Relaxed structures: P63/mmc GaS(0001) on Pmmn CrSBr(001)

6 cells of GaS(0001) on 4 of CrSBr(001), with [11-20] along [100]; the film is strained by +2.1% and −1.5% in the plane and −0.1% along its normal. The learned potential PET-MAD placed the film on the substrate, for up to three pairs of terminations. DFT then relaxed up to 6 Å on each side of the interface, with the rest of the substrate held and the rest of the film rigid, and the same atoms of each slab alone.

The interface (24 Br, 24 Cr, 36 Ga and 60 S atoms), relaxed in r2SCAN+rVV10:
144
Lattice="3.5253 0 0 0 18.9838 0 0 0 60.48" pbc="T T F"
Br 0 2.373 7.752
Br 0 7.119 7.752
Br 0 11.865 7.752
Br 0 16.611 7.752
Cr 1.763 2.373 9.53
Cr 1.763 7.119 9.53
Cr 1.763 11.865 9.53
Cr 1.763 16.611 9.53
S 1.763 0 9.934
S 1.763 4.746 9.934
S 1.763 9.492 9.934
S 1.763 14.238 9.934
S 0 2.373 11.142
S 0 7.119 11.142
S 0 11.865 11.142
S 0 16.611 11.142
Cr 0 0 11.547
Cr 0 4.746 11.547
Cr 0 9.492 11.547
Cr 0 14.238 11.547
Br 1.763 0 13.324
Br 1.763 4.746 13.324
Br 1.763 9.492 13.324
Br 1.763 14.238 13.324
Br 0 2.373 15.726
Br 0 7.119 15.726
Br 0 11.865 15.726
Br 0 16.611 15.726
Cr 1.763 2.373 17.504
Cr 1.763 7.119 17.504
Cr 1.763 11.865 17.504
Cr 1.763 16.611 17.504
S 1.763 0 17.908
S 1.763 4.746 17.908
S 1.763 9.492 17.908
S 1.763 14.238 17.908
S 0 2.373 19.116
S 0 7.119 19.116
S 0 11.865 19.116
S 0 16.611 19.116
Cr 0 0 19.52
Cr 0 4.746 19.52
Cr 0 9.492 19.52
Cr 0 14.238 19.52
Br 1.763 0 21.298
Br 1.763 4.746 21.298
Br 1.763 9.492 21.298
Br 1.763 14.238 21.298
Br 0 2.373 23.7
Br 0 7.119 23.7
Br 0 11.865 23.7
Br 0 16.611 23.7
Cr 1.763 2.373 25.477
Cr 1.763 7.119 25.477
Cr 1.763 11.865 25.477
Cr 1.763 16.611 25.477
S 1.763 0 25.882
S 1.763 4.746 25.882
S 1.763 9.492 25.882
S 1.763 14.238 25.882
S 0 2.373 27.09
S 0 7.119 27.09
S 0 11.865 27.09
S 0 16.611 27.09
Cr 0 0 27.494
Cr 0 4.746 27.494
Cr 0 9.492 27.494
Cr 0 14.238 27.494
Br 1.763 0 29.271
Br 1.763 4.746 29.271
Br 1.763 9.492 29.271
Br 1.763 14.238 29.271
S 0.883 7.194 32.642
S 2.644 16.687 32.645
S 0.868 0.877 32.681
S 2.661 4.03 32.683
S 2.656 10.359 32.679
S 0.866 13.517 32.685
Ga 0.896 5.115 33.739
Ga 2.646 8.26 33.727
Ga 2.632 14.604 33.74
Ga 0.882 17.759 33.726
Ga 2.636 1.945 33.752
Ga 0.89 11.431 33.75
Ga 2.646 1.943 36.187
Ga 0.885 5.109 36.182
Ga 2.647 8.268 36.177
Ga 0.886 11.434 36.188
Ga 2.644 14.604 36.181
Ga 0.884 17.761 36.175
S 0.884 0.868 37.252
S 2.646 4.032 37.252
S 0.884 7.196 37.252
S 2.646 10.36 37.252
S 0.884 13.524 37.252
S 2.646 16.688 37.252
S 2.647 1.956 40.406
S 0.884 5.12 40.406
S 2.647 8.284 40.406
S 0.884 11.448 40.406
S 2.647 14.612 40.406
S 0.884 17.776 40.406
Ga 0.884 0.881 41.477
Ga 2.647 4.045 41.477
Ga 0.884 7.209 41.477
Ga 2.647 10.373 41.477
Ga 0.884 13.536 41.477
Ga 2.647 16.701 41.477
Ga 0.886 0.88 43.916
Ga 2.649 4.044 43.916
Ga 0.886 7.208 43.916
Ga 2.649 10.372 43.916
Ga 0.886 13.536 43.916
Ga 2.649 16.7 43.916
S 2.65 1.955 44.984
S 0.887 5.119 44.984
S 2.65 8.283 44.984
S 0.887 11.447 44.984
S 2.65 14.611 44.984
S 0.887 17.775 44.984
S 0.886 0.87 48.141
S 2.649 4.034 48.141
S 0.886 7.198 48.141
S 2.649 10.362 48.141
S 0.886 13.526 48.141
S 2.649 16.69 48.141
Ga 2.65 1.945 49.209
Ga 0.888 5.109 49.209
Ga 2.65 8.273 49.209
Ga 0.888 11.437 49.209
Ga 2.65 14.601 49.209
Ga 0.888 17.765 49.209
Ga 2.648 1.945 51.653
Ga 0.886 5.109 51.653
Ga 2.648 8.274 51.653
Ga 0.886 11.437 51.653
Ga 2.648 14.601 51.653
Ga 0.886 17.765 51.653
S 0.885 0.871 52.728
S 2.648 4.035 52.728
S 0.885 7.199 52.728
S 2.648 10.363 52.728
S 0.885 13.527 52.728
S 2.648 16.691 52.728

The strained slab of P63/mmc GaS(0001) alone (36 Ga and 36 S atoms), relaxed in r2SCAN+rVV10:
72
Lattice="3.5253 0 0 0 18.9838 0 0 0 33.6" pbc="T T F"
S 0.88 0.868 6.771
S 2.643 4.032 6.769
S 0.881 7.196 6.769
S 2.645 10.36 6.77
S 0.881 13.523 6.769
S 2.644 16.686 6.77
Ga 2.644 1.943 7.844
Ga 0.882 5.107 7.845
Ga 2.644 8.27 7.845
Ga 0.882 11.434 7.844
Ga 2.645 14.598 7.845
Ga 0.882 17.761 7.844
Ga 2.647 1.943 10.288
Ga 0.884 5.107 10.287
Ga 2.647 8.27 10.288
Ga 0.884 11.435 10.287
Ga 2.647 14.599 10.288
Ga 0.884 17.763 10.287
S 0.884 0.868 11.355
S 2.646 4.032 11.355
S 0.884 7.196 11.355
S 2.646 10.36 11.355
S 0.884 13.524 11.355
S 2.646 16.688 11.355
S 2.647 1.956 14.51
S 0.884 5.12 14.51
S 2.647 8.284 14.51
S 0.884 11.448 14.51
S 2.647 14.612 14.51
S 0.884 17.776 14.51
Ga 0.884 0.881 15.58
Ga 2.647 4.045 15.58
Ga 0.884 7.209 15.58
Ga 2.647 10.373 15.58
Ga 0.884 13.536 15.58
Ga 2.647 16.701 15.58
Ga 0.886 0.88 18.02
Ga 2.649 4.044 18.02
Ga 0.886 7.208 18.02
Ga 2.649 10.372 18.02
Ga 0.886 13.536 18.02
Ga 2.649 16.7 18.02
S 2.65 1.955 19.088
S 0.887 5.119 19.088
S 2.65 8.283 19.088
S 0.887 11.447 19.088
S 2.65 14.611 19.088
S 0.887 17.775 19.088
S 0.886 0.87 22.245
S 2.649 4.034 22.245
S 0.886 7.198 22.245
S 2.649 10.362 22.245
S 0.886 13.526 22.245
S 2.649 16.69 22.245
Ga 2.65 1.945 23.312
Ga 0.888 5.109 23.312
Ga 2.65 8.273 23.312
Ga 0.888 11.437 23.312
Ga 2.65 14.601 23.312
Ga 0.888 17.765 23.312
Ga 2.648 1.945 25.756
Ga 0.886 5.109 25.756
Ga 2.648 8.274 25.756
Ga 0.886 11.437 25.756
Ga 2.648 14.601 25.756
Ga 0.886 17.765 25.756
S 0.885 0.871 26.831
S 2.648 4.035 26.831
S 0.885 7.199 26.831
S 2.648 10.363 26.831
S 0.885 13.527 26.831
S 2.648 16.691 26.831
